Relaxed structures from a DFT study of atomic F adsorbed on Rh(111) precovered with 4.0 I per nm²

They can include metastable forms and reference structures, such as a clean host or a free molecule. Learned potentials proposed many of the starting structures, and made any amorphous part.

A slab (FI4Rh64), relaxed in rev-vdW-DF2 with the first 32 atoms held:
69
Lattice="10.7803 0 0 -5.3901 9.336 0 0 0 22.5" pbc="T T F"
Rh 0 1.556 6
Rh 2.695 1.556 6
Rh 5.39 1.556 6
Rh 8.085 1.556 6
Rh -1.347 3.89 6
Rh 1.347 3.89 6
Rh 4.043 3.89 6
Rh 6.738 3.89 6
Rh -2.695 6.224 6
Rh 0 6.224 6
Rh 2.695 6.224 6
Rh 5.39 6.224 6
Rh -4.043 8.558 6
Rh -1.348 8.558 6
Rh 1.348 8.558 6
Rh 4.043 8.558 6
Rh 1.347 0.778 8.2
Rh 4.043 0.778 8.2
Rh 6.738 0.778 8.2
Rh 9.433 0.778 8.2
Rh 0 3.112 8.2
Rh 2.695 3.112 8.2
Rh 5.39 3.112 8.2
Rh 8.085 3.112 8.2
Rh -1.347 5.446 8.2
Rh 1.347 5.446 8.2
Rh 4.043 5.446 8.2
Rh 6.738 5.446 8.2
Rh -2.695 7.78 8.2
Rh 0 7.78 8.2
Rh 2.695 7.78 8.2
Rh 5.39 7.78 8.2
Rh -0.004 0.013 10.388
Rh 2.693 0.001 10.403
Rh 5.387 0.003 10.365
Rh 8.087 0.001 10.402
Rh -1.345 2.332 10.384
Rh 1.334 2.33 10.388
Rh 4.036 2.337 10.36
Rh 6.735 2.335 10.363
Rh 0 4.667 10.402
Rh 2.692 4.671 10.363
Rh 5.391 4.668 10.391
Rh 8.083 4.67 10.363
Rh -1.352 7.004 10.365
Rh 1.342 7.005 10.363
Rh 4.039 7.003 10.363
Rh 6.732 7.006 10.36
Rh 5.387 1.557 12.522
Rh 1.321 3.917 12.548
Rh 4.069 3.909 12.549
Rh 6.701 3.911 12.549
Rh -2.697 6.226 12.522
Rh 2.69 6.227 12.526
Rh 5.387 6.192 12.549
Rh 4.006 8.567 12.548
Rh 2.706 1.53 12.552
Rh 8.067 1.529 12.551
Rh -0.003 1.558 12.609
Rh -1.333 3.919 12.551
Rh -0.001 6.197 12.555
Rh -4.014 8.561 12.552
Rh -1.379 8.576 12.557
Rh 1.37 8.572 12.555
F -0.015 1.564 14.601
I 2.721 3.145 14.692
I 8.036 3.141 14.693
I 5.375 7.741 14.692
I -0.011 7.786 14.715

A slab (FI4Rh64), relaxed in rev-vdW-DF2 with the first 32 atoms held:
69
Lattice="10.7803 0 0 -5.3901 9.336 0 0 0 22.5" pbc="T T F"
Rh 0 1.556 6
Rh 2.695 1.556 6
Rh 5.39 1.556 6
Rh 8.085 1.556 6
Rh -1.347 3.89 6
Rh 1.347 3.89 6
Rh 4.043 3.89 6
Rh 6.738 3.89 6
Rh -2.695 6.224 6
Rh 0 6.224 6
Rh 2.695 6.224 6
Rh 5.39 6.224 6
Rh -4.043 8.558 6
Rh -1.348 8.558 6
Rh 1.348 8.558 6
Rh 4.043 8.558 6
Rh 1.347 0.778 8.2
Rh 4.043 0.778 8.2
Rh 6.738 0.778 8.2
Rh 9.433 0.778 8.2
Rh 0 3.112 8.2
Rh 2.695 3.112 8.2
Rh 5.39 3.112 8.2
Rh 8.085 3.112 8.2
Rh -1.347 5.446 8.2
Rh 1.347 5.446 8.2
Rh 4.043 5.446 8.2
Rh 6.738 5.446 8.2
Rh -2.695 7.78 8.2
Rh 0 7.78 8.2
Rh 2.695 7.78 8.2
Rh 5.39 7.78 8.2
Rh 2.694 0.003 10.363
Rh 8.08 0 10.361
Rh 10.773 0.004 10.382
Rh -1.35 2.338 10.36
Rh 1.347 2.336 10.376
Rh 4.037 2.337 10.364
Rh 6.729 2.339 10.389
Rh -2.692 4.667 10.375
Rh -0.007 4.682 10.387
Rh 2.684 4.675 10.39
Rh 5.385 4.671 10.364
Rh -1.348 7.002 10.401
Rh 1.333 7.001 10.387
Rh 4.041 7.001 10.376
Rh 6.734 7.002 10.363
Rh 0.003 9.334 10.375
Rh 2.672 1.572 12.55
Rh 8.067 1.567 12.524
Rh -1.379 3.894 12.541
Rh 4.027 3.899 12.524
Rh 5.365 6.237 12.55
Rh -2.686 6.25 12.542
Rh -1.365 8.537 12.542
Rh -4.063 8.57 12.519
Rh 1.329 8.583 12.541
Rh -0.007 1.517 12.554
Rh 5.417 1.582 12.558
Rh 1.379 3.905 12.557
Rh 6.728 3.854 12.558
Rh -0.022 6.236 12.599
Rh 2.698 6.19 12.557
Rh 4.072 8.584 12.554
F -0.151 6.305 14.577
I 4.02 0.78 14.705
I -0.029 3.085 14.689
I 6.725 5.465 14.705
I 2.703 7.819 14.689

A slab (FI4Rh64), relaxed in rev-vdW-DF2 with the first 32 atoms held:
69
Lattice="10.7803 0 0 -5.3901 9.336 0 0 0 22.5" pbc="T T F"
Rh 0 1.556 6
Rh 2.695 1.556 6
Rh 5.39 1.556 6
Rh 8.085 1.556 6
Rh -1.347 3.89 6
Rh 1.347 3.89 6
Rh 4.043 3.89 6
Rh 6.738 3.89 6
Rh -2.695 6.224 6
Rh 0 6.224 6
Rh 2.695 6.224 6
Rh 5.39 6.224 6
Rh -4.043 8.558 6
Rh -1.348 8.558 6
Rh 1.348 8.558 6
Rh 4.043 8.558 6
Rh 1.347 0.778 8.2
Rh 4.043 0.778 8.2
Rh 6.738 0.778 8.2
Rh 9.433 0.778 8.2
Rh 0 3.112 8.2
Rh 2.695 3.112 8.2
Rh 5.39 3.112 8.2
Rh 8.085 3.112 8.2
Rh -1.347 5.446 8.2
Rh 1.347 5.446 8.2
Rh 4.043 5.446 8.2
Rh 6.738 5.446 8.2
Rh -2.695 7.78 8.2
Rh 0 7.78 8.2
Rh 2.695 7.78 8.2
Rh 5.39 7.78 8.2
Rh 2.691 0.004 10.37
Rh 5.393 0.001 10.36
Rh 8.083 0.001 10.367
Rh 10.767 0 10.354
Rh -1.333 2.329 10.422
Rh 1.341 2.339 10.366
Rh 4.046 2.337 10.368
Rh 6.743 2.339 10.362
Rh -2.693 4.671 10.367
Rh 0.005 4.666 10.381
Rh 2.687 4.676 10.375
Rh 5.388 4.672 10.379
Rh -4.038 7.019 10.411
Rh -1.35 7.002 10.367
Rh 1.344 7.002 10.403
Rh 4.037 7.001 10.359
Rh 2.721 1.529 12.518
Rh 5.372 1.572 12.541
Rh 4.077 3.897 12.543
Rh 6.731 3.901 12.524
Rh 1.319 8.535 12.55
Rh -1.363 8.561 12.52
Rh 4.025 8.557 12.529
Rh -0.024 1.525 12.562
Rh 8.104 1.581 12.56
Rh -1.348 3.854 12.564
Rh 1.326 3.899 12.557
Rh 0.016 6.243 12.562
Rh 2.676 6.23 12.567
Rh 5.408 6.202 12.569
Rh -2.729 6.252 12.56
Rh -4.048 8.575 12.552
F 0.734 0.41 14.277
I 6.693 0.824 14.714
I 2.704 3.092 14.7
I -1.385 5.461 14.717
I 4.09 7.01 14.731

A slab (FI4Rh64), relaxed in rev-vdW-DF2 with the first 32 atoms held:
69
Lattice="10.7803 0 0 -5.3901 9.336 0 0 0 22.5" pbc="T T F"
Rh 0 1.556 6
Rh 2.695 1.556 6
Rh 5.39 1.556 6
Rh 8.085 1.556 6
Rh -1.347 3.89 6
Rh 1.347 3.89 6
Rh 4.043 3.89 6
Rh 6.738 3.89 6
Rh -2.695 6.224 6
Rh 0 6.224 6
Rh 2.695 6.224 6
Rh 5.39 6.224 6
Rh -4.043 8.558 6
Rh -1.348 8.558 6
Rh 1.348 8.558 6
Rh 4.043 8.558 6
Rh 1.347 0.778 8.2
Rh 4.043 0.778 8.2
Rh 6.738 0.778 8.2
Rh 9.433 0.778 8.2
Rh 0 3.112 8.2
Rh 2.695 3.112 8.2
Rh 5.39 3.112 8.2
Rh 8.085 3.112 8.2
Rh -1.347 5.446 8.2
Rh 1.347 5.446 8.2
Rh 4.043 5.446 8.2
Rh 6.738 5.446 8.2
Rh -2.695 7.78 8.2
Rh 0 7.78 8.2
Rh 2.695 7.78 8.2
Rh 5.39 7.78 8.2
Rh 0.001 0 10.358
Rh 2.693 0 10.396
Rh 5.382 0.004 10.363
Rh 8.086 0.002 10.38
Rh 1.344 2.336 10.365
Rh 4.033 2.341 10.36
Rh 6.732 2.341 10.362
Rh 9.428 2.34 10.361
Rh -0.002 4.663 10.396
Rh 2.69 4.681 10.386
Rh 5.388 4.671 10.406
Rh 8.078 4.677 10.379
Rh -1.35 7.002 10.361
Rh 1.349 6.995 10.377
Rh 4.03 6.997 10.387
Rh 6.736 7.002 10.373
Rh 5.387 1.542 12.519
Rh 8.071 1.522 12.549
Rh -0.006 1.559 12.525
Rh -1.326 3.885 12.549
Rh 1.314 3.899 12.547
Rh -4.033 8.589 12.548
Rh 1.342 8.582 12.505
Rh 4 8.585 12.538
Rh 2.698 1.529 12.555
Rh 4.07 3.898 12.556
Rh 6.702 3.906 12.562
Rh -2.697 6.23 12.566
Rh 0.009 6.219 12.553
Rh 2.67 6.24 12.595
Rh 5.39 6.202 12.56
Rh -1.343 8.59 12.562
F 2.532 6.324 14.573
I 2.68 3.086 14.697
I 8.052 3.058 14.715
I -1.251 7.051 14.732
I 5.352 7.841 14.691

A slab (FI4Rh64), relaxed in rev-vdW-DF2 with the first 32 atoms held:
69
Lattice="10.7803 0 0 -5.3901 9.336 0 0 0 22.5" pbc="T T F"
Rh 0 1.556 6
Rh 2.695 1.556 6
Rh 5.39 1.556 6
Rh 8.085 1.556 6
Rh -1.347 3.89 6
Rh 1.347 3.89 6
Rh 4.043 3.89 6
Rh 6.738 3.89 6
Rh -2.695 6.224 6
Rh 0 6.224 6
Rh 2.695 6.224 6
Rh 5.39 6.224 6
Rh -4.043 8.558 6
Rh -1.348 8.558 6
Rh 1.348 8.558 6
Rh 4.043 8.558 6
Rh 1.347 0.778 8.2
Rh 4.043 0.778 8.2
Rh 6.738 0.778 8.2
Rh 9.433 0.778 8.2
Rh 0 3.112 8.2
Rh 2.695 3.112 8.2
Rh 5.39 3.112 8.2
Rh 8.085 3.112 8.2
Rh -1.347 5.446 8.2
Rh 1.347 5.446 8.2
Rh 4.043 5.446 8.2
Rh 6.738 5.446 8.2
Rh -2.695 7.78 8.2
Rh 0 7.78 8.2
Rh 2.695 7.78 8.2
Rh 5.39 7.78 8.2
Rh 5.386 0.006 10.355
Rh 1.34 2.334 10.371
Rh 4.042 2.333 10.372
Rh 6.738 2.338 10.377
Rh 9.425 2.328 10.382
Rh 0.004 4.664 10.372
Rh 2.691 4.671 10.364
Rh 5.382 4.669 10.381
Rh 8.082 4.669 10.361
Rh -4.043 7.002 10.378
Rh -1.335 6.986 10.405
Rh 1.348 7.012 10.358
Rh 4.03 6.988 10.416
Rh -2.703 9.334 10.379
Rh 2.699 9.334 10.368
Rh 5.386 9.333 10.361
Rh 2.708 1.522 12.544
Rh 5.361 1.566 12.543
Rh -1.34 3.891 12.522
Rh 1.301 3.884 12.532
Rh 4.048 3.908 12.546
Rh 6.745 3.873 12.542
Rh -1.365 8.552 12.52
Rh 1.333 8.551 12.519
Rh -0.024 1.572 12.561
Rh 8.099 1.589 12.555
Rh -2.646 6.237 12.565
Rh 0.004 6.245 12.566
Rh 5.351 6.223 12.557
Rh 2.664 6.261 12.564
Rh 4.042 8.546 12.561
Rh -4.021 8.562 12.569
F 1.32 6.221 14.283
I 6.67 0.759 14.707
I 2.702 3.12 14.7
I 6.778 5.409 14.713
I -5.389 9.334 14.741
